Relaxed surfaces of Si17As12 (F-43m)

Miller indices refer to the conventional cell with roughly a = 14.4 Å. A slab's termination, or an adsorbate's site, needn't be the most stable one. Unless it was free, the lattice is the bulk crystal's, which may come from another functional.

A (111) slab (24 As and 34 Si atoms), relaxed in r2SCAN with the first 23 atoms held:
58
Lattice="10.286 0 0 -5.143 8.908 0 0 0 29.4877" pbc="T T F"
As 0 2.043 12.138
As -3.373 7.886 12.138
As 3.373 7.886 12.138
Si 5.143 0.757 12.21
Si 3.227 4.076 12.21
Si 7.059 4.076 12.21
Si 5.143 2.969 12.992
As 0 3.466 14.149
Si -1.985 4.793 14.08
Si 1.985 4.793 14.08
As -2.142 7.175 14.149
As 2.142 7.175 14.149
Si 0 8.231 14.08
Si 5.143 2.969 15.339
Si 5.143 0.728 16.067
Si 3.202 4.09 16.067
Si 7.084 4.09 16.067
As 3.001 0.311 17.039
As 7.285 0.311 17.039
As 1.77 2.444 17.039
As 8.516 2.444 17.039
As 3.911 6.153 17.039
As 6.375 6.153 17.039
Si 0.001 5.94 6.443
Si 0 4.511 8.365
Si -1.237 6.653 8.366
Si 1.236 6.653 8.37
As 3.888 0.092 8.639
As 6.398 0.093 8.639
As 2.025 3.322 8.64
As 8.262 3.322 8.639
As 3.278 5.495 8.64
As 7.008 5.495 8.64
Si 3.217 0.459 10.908
Si 7.069 0.459 10.909
Si 2.006 2.556 10.909
Si 8.28 2.556 10.909
Si 3.932 5.892 10.909
Si 6.354 5.892 10.909
Si -1.205 2.97 19.299
Si 1.206 2.97 19.299
Si -3.207 6.375 19.313
Si 3.207 6.376 19.314
Si -1.985 8.441 19.29
Si 1.986 8.441 19.29
Si 1.867 1.065 20.514
Si 8.42 1.065 20.514
Si 5.143 6.989 20.546
As -1.797 4.912 20.624
As 1.798 4.912 20.625
As 0 7.863 20.565
Si 3.939 1.915 21.398
Si 6.349 1.915 21.399
Si 0.001 0.132 21.825
Si 5.143 5.057 21.85
As 3.222 3.961 22.46
As 7.065 3.961 22.46
As 5.143 0.31 22.689

A (210) slab (48 As and 68 Si atoms), relaxed in r2SCAN:
116
Lattice="14.5466 0 0 -7.2733 16.2636 0 0 0 26.5827" pbc="T T F"
As 3.377 13.349 7.045
As -3.291 15.866 7.29
As 4.232 8.174 7.542
Si 2.097 0.859 7.571
As 10.005 8.715 7.65
As 6.114 3.057 7.739
Si 10.872 1.134 7.875
As 0.238 5.294 8.147
Si 2.664 9.837 8.104
Si -7.216 16.159 8.251
Si 13.012 1.569 8.353
Si -0.898 7.178 8.444
Si 8.214 7.643 8.422
Si 5.153 12.529 8.473
As 6.986 11.08 8.567
Si 3.735 15.166 8.737
Si 6.209 8.849 8.83
Si 0.704 8.868 8.86
Si 2.939 11.972 8.965
Si 7.853 3.658 9.228
Si 5.928 14.524 9.212
Si -0.943 3.618 9.319
As 2.65 7.471 9.347
As -2.939 7.957 9.337
As 0.647 12.462 9.425
Si 3.699 0.339 9.466
As 9.86 2.355 9.642
As 4.737 2.521 9.645
Si 8.531 5.845 9.841
Si 1.388 0.666 10.106
As 2.849 4.204 10.161
As -0.262 10.408 10.441
Si 10.756 6.06 10.538
As 11.607 3.83 10.626
As -2.73 14.663 10.59
Si 0.905 2.887 10.76
As 7.591 11.718 10.947
As 2.869 15.293 10.995
Si 6.562 2.979 11.067
Si 5.898 8.328 11.104
Si 0.99 13.848 11.328
Si 6.537 13.891 11.338
Si 3.707 7.635 11.49
Si 7.258 6.509 11.687
Si -0.823 15.339 11.903
Si -6.301 15.447 11.966
As 7.635 1.186 12.136
Si 3.686 5.305 12.13
As -4.461 14.004 12.247
Si 6.469 10.179 12.433
Si 5.94 4.735 12.462
Si 0.865 10.156 12.575
As 4.581 14.479 12.599
As -2.666 9.036 12.677
Si 10.898 6.87 12.805
As -0.128 2.804 12.917
Si 1.385 12.387 13.13
As 2.798 8.917 13.271
As -4.475 10.599 13.311
Si 8.659 7.129 13.453
As -0.128 0.448 13.666
Si 3.624 12.647 13.778
As 4.607 10.48 13.905
As 11.855 5.037 13.984
Si 8.138 9.361 14.008
Si -1.333 14.781 14.121
Si -0.804 9.338 14.15
As 2.813 5.512 14.336
As 7.635 2.067 14.447
Si -3.587 14.211 14.452
Si 0.972 4.069 14.617
Si 6.45 4.177 14.679
Si -0.015 13.007 14.896
Si -3.566 11.882 15.093
Si -0.736 5.626 15.244
Si 8.263 5.669 15.254
Si 6.562 0.274 15.516
Si -1.376 11.188 15.479
As 10.142 4.223 15.588
As 0.318 7.799 15.636
Si 0.905 0.365 15.823
As 4.544 4.854 15.993
Si 3.483 13.457 16.045
As 4.334 15.686 15.956
As 7.011 9.108 16.141
As -4.425 15.312 16.421
Si 1.388 2.587 16.476
Si 1.257 13.671 16.742
As 4.737 0.731 16.938
As 9.86 0.898 16.941
Si 3.699 2.913 17.117
As 7.921 7.054 17.158
As 4.335 11.559 17.246
As -4.623 12.045 17.236
Si 6.33 15.899 17.264
Si -1.345 4.992 17.371
Si 0.579 15.858 17.354
Si 10.212 7.544 17.617
Si 7.977 10.648 17.723
Si 11.008 4.351 17.846
Si -1.065 10.668 17.753
As -0.288 8.437 18.016
Si -2.12 6.987 18.11
Si 6.375 12.338 18.139
Si 13.012 1.684 18.229
Si 0.941 11.873 18.16
Si 0.058 3.357 18.332
As 7.511 14.223 18.436
Si 9.938 9.679 18.479
Si 10.872 2.119 18.707
As 6.114 0.195 18.843
As 2.732 10.802 18.933
Si 2.097 2.394 19.012
As -3.042 11.342 19.04
As 3.982 3.65 19.293
As 10.65 6.168 19.538

A (111) slab (48 As and 68 Si atoms), relaxed in r2SCAN with the first 58 atoms held:
116
Lattice="10.286 0 0 0 17.8159 0 0 0 30.677" pbc="T T F"
As 0 2.043 12.138
As 3.373 7.886 12.138
As 6.913 7.886 12.138
As 5.143 10.951 12.138
As 1.77 16.794 12.138
As 8.516 16.794 12.138
Si 5.143 0.757 12.21
Si 3.227 4.076 12.21
Si 7.059 4.076 12.21
Si 0 9.665 12.21
Si 1.916 12.984 12.21
Si 8.37 12.984 12.21
Si 5.143 2.969 12.992
Si 0 11.877 12.992
As 0 3.466 14.149
Si 1.985 4.793 14.08
Si 8.301 4.793 14.08
As 2.142 7.175 14.149
As 8.144 7.175 14.149
Si 0 8.231 14.08
As 5.143 12.373 14.149
Si 3.158 13.7 14.08
Si 7.128 13.7 14.08
As 3.001 16.083 14.149
As 7.285 16.083 14.149
Si 5.143 17.139 14.08
Si 5.143 2.969 15.339
Si 0 11.877 15.339
Si 5.143 0.728 16.067
Si 3.202 4.09 16.067
Si 7.084 4.09 16.067
Si 0 9.636 16.067
Si 1.941 12.998 16.067
Si 8.345 12.998 16.067
As 3.001 0.311 17.039
As 7.285 0.311 17.039
As 1.77 2.444 17.039
As 8.516 2.444 17.039
As 3.911 6.153 17.039
As 6.375 6.153 17.039
As 2.142 9.219 17.039
As 8.144 9.219 17.039
As 3.373 11.352 17.039
As 6.913 11.352 17.039
As 1.232 15.061 17.039
As 9.054 15.061 17.039
Si 1.217 2.944 19.309
Si 9.069 2.944 19.309
Si 3.202 6.382 19.309
Si 7.084 6.382 19.309
Si 1.985 8.49 19.309
Si 8.301 8.49 19.309
Si 3.926 11.852 19.309
Si 6.36 11.852 19.309
Si 1.941 15.29 19.309
Si 8.345 15.29 19.309
Si 3.158 17.398 19.309
Si 7.128 17.398 19.309
Si 0 5.958 6.43
Si 0 4.531 8.352
Si 1.237 6.677 8.353
Si 9.049 6.677 8.353
As 2.02 3.333 8.632
As 8.266 3.333 8.632
As 3.272 5.506 8.639
As 7.014 5.506 8.639
As 1.257 9.026 8.636
As 9.029 9.026 8.636
As 1.736 14.264 8.588
As 8.55 14.264 8.588
As 3.37 12.418 8.743
As 6.916 12.418 8.743
As 3.871 17.74 8.693
As 6.415 17.74 8.693
Si 3.586 15.498 9.363
Si 6.7 15.498 9.363
Si 5.143 13.885 9.631
Si 3.202 0.498 10.915
Si 7.084 0.498 10.915
Si 1.992 2.581 10.902
Si 8.294 2.581 10.902
Si 3.932 5.894 10.909
Si 6.354 5.894 10.909
Si 1.923 9.364 10.91
Si 8.363 9.364 10.91
Si 3.126 11.456 10.908
Si 7.16 11.456 10.908
Si 1.214 14.78 10.886
Si 9.072 14.78 10.886
Si 5.143 6.854 20.54
Si 0 15.915 20.525
As 5.143 16.774 20.545
Si 1.879 1.077 20.561
Si 8.407 1.077 20.561
As 1.817 4.896 20.628
As 8.469 4.896 20.628
As 0 7.904 20.594
Si 3.165 10.056 20.556
Si 7.121 10.056 20.556
As 3.354 13.826 20.623
As 6.932 13.826 20.623
Si 3.933 1.954 21.43
Si 6.353 1.954 21.43
Si 5.143 9.03 21.509
Si 1.188 10.896 21.514
Si 9.098 10.896 21.514
Si 0 0.124 21.839
Si 0 14.023 21.863
Si 5.143 5.228 22.275
As 3.186 3.938 22.493
As 7.1 3.938 22.493
As 1.932 12.95 22.511
As 8.354 12.95 22.511
As 5.143 0.309 22.675
As 0 9.224 22.739
Si 5.143 7.365 22.979

A (100) slab (24 As and 34 Si atoms), relaxed in r2SCAN with the first 25 atoms held:
58
Lattice="10.286 0 0 0 10.286 0 0 0 28.9529" pbc="T T F"
As 3.001 3.373 11.711
As 7.285 3.373 11.711
As 3.001 6.913 11.711
As 7.285 6.913 11.711
Si 1.916 0 13.122
Si 8.37 0 13.122
Si 3.158 1.941 13.616
Si 7.128 1.941 13.616
Si 3.158 8.345 13.616
Si 7.128 8.345 13.616
As 1.232 5.143 14.213
As 9.054 5.143 14.213
Si 0 0 14.476
As 5.143 1.232 14.74
As 5.143 9.054 14.74
Si 1.941 3.158 15.337
Si 8.345 3.158 15.337
Si 1.941 7.128 15.337
Si 8.345 7.128 15.337
Si 0 1.916 15.831
Si 0 8.37 15.831
As 3.373 3.001 17.242
As 6.913 3.001 17.242
As 3.373 7.285 17.242
As 6.913 7.285 17.242
As 3.889 0 7.008
As 6.397 0 7.008
Si 5.143 3.752 8.441
Si 5.143 6.534 8.441
Si 3.944 1.718 8.701
Si 6.342 1.718 8.701
Si 3.944 8.568 8.701
Si 6.342 8.568 8.701
As 1.946 2.064 9.882
As 8.34 2.064 9.882
As 1.946 8.222 9.882
As 8.34 8.222 9.882
Si 5.143 3.941 10.805
Si 5.143 6.345 10.805
Si 1.223 0 10.879
Si 9.063 0 10.879
Si 0 1.219 18.061
Si 0 9.067 18.061
Si 3.947 5.143 18.165
Si 6.339 5.143 18.165
As 2.049 1.961 19.078
As 8.237 1.961 19.078
As 2.049 8.325 19.078
As 8.237 8.325 19.078
Si 1.532 3.985 20.146
Si 8.754 3.985 20.146
Si 1.532 6.301 20.146
Si 8.754 6.301 20.146
Si 3.552 5.143 20.509
Si 6.734 5.143 20.509
As 0 3.896 21.968
As 0 6.39 21.968
Si 5.143 5.143 22.179

A (311) slab (36 As and 51 Si atoms), relaxed in r2SCAN with the first 29 atoms held:
87
Lattice="10.286 0 0 -5.143 17.0574 0 0 0 26.305" pbc="T T F"
As 3.911 12.518 11.326
As 6.375 12.518 11.326
Si 5.143 8.909 11.414
Si 3.202 10.243 11.496
Si 7.084 10.243 11.496
Si 5.143 5.115 12.113
Si -1.985 15.669 12.151
Si 1.985 15.669 12.151
Si 1.916 0.578 12.531
Si 8.37 0.578 12.531
As 3.001 4.231 12.694
As 7.285 4.231 12.694
Si 5.143 7.317 13.151
As -1.77 9.289 13.152
As 1.77 9.289 13.152
Si -3.202 13.834 13.189
Si 3.202 13.834 13.189
As 0 15.831 13.47
Si 0 0 13.757
Si 3.158 2.123 13.806
Si 7.128 2.123 13.806
As 3.001 7.432 14.203
As 7.285 7.432 14.203
Si 5.143 14.747 14.165
As 5.143 1.002 14.52
Si -1.217 10.841 14.882
Si 1.217 10.841 14.882
As -1.77 13.163 14.979
As 1.77 13.163 14.979
As 3.882 3.22 6.928
As 6.404 3.22 6.928
Si 0 16.552 6.89
Si 3.781 1.066 7.811
Si 6.505 1.066 7.811
Si 1.991 6.373 7.75
Si 8.296 6.373 7.75
Si 3.044 8.151 8.546
Si 7.242 8.151 8.546
As -2.124 12.086 8.503
As 2.124 12.086 8.503
Si 0 12.791 8.469
As 1.894 0.198 8.777
As 8.392 0.198 8.777
Si 3.211 4.615 8.778
Si 7.075 4.615 8.778
Si 0 15.125 8.765
As 0 6.565 8.979
Si 5.143 7.761 9.373
Si -1.928 9.964 9.467
Si 1.928 9.964 9.467
Si 5.143 5.466 9.781
As -2.2 15.217 9.775
As 2.2 15.217 9.775
As 0 8.752 10.145
Si 1.203 1.618 10.553
Si 9.083 1.618 10.553
As 1.768 3.932 10.577
As 8.518 3.932 10.577
Si 0 1.181 15.732
As -1.231 4.777 15.671
As 1.231 4.777 15.671
Si 1.919 2.506 15.835
Si 8.367 2.506 15.835
Si 5.143 14.447 16.505
Si 3.183 7.806 16.567
Si 7.103 7.806 16.567
Si -2.002 9.807 16.822
Si 2.002 9.807 16.822
As -3.127 13.313 17.122
As 3.127 13.313 17.122
Si 3.952 11.089 17.228
Si 6.334 11.089 17.228
Si 5.143 16.662 17.453
Si 1.928 6.023 17.565
Si 8.358 6.023 17.565
As 3.068 1.568 17.688
As 7.218 1.568 17.688
Si 0 7.243 17.945
As 5.143 7.888 18.016
Si 0 9.455 18.078
Si 4.002 3.465 18.766
Si 6.284 3.465 18.766
As 1.296 0.626 19.142
As 8.99 0.626 19.142
As 5.143 10.206 19.117
As 3.201 5.452 19.436
As 7.085 5.452 19.436
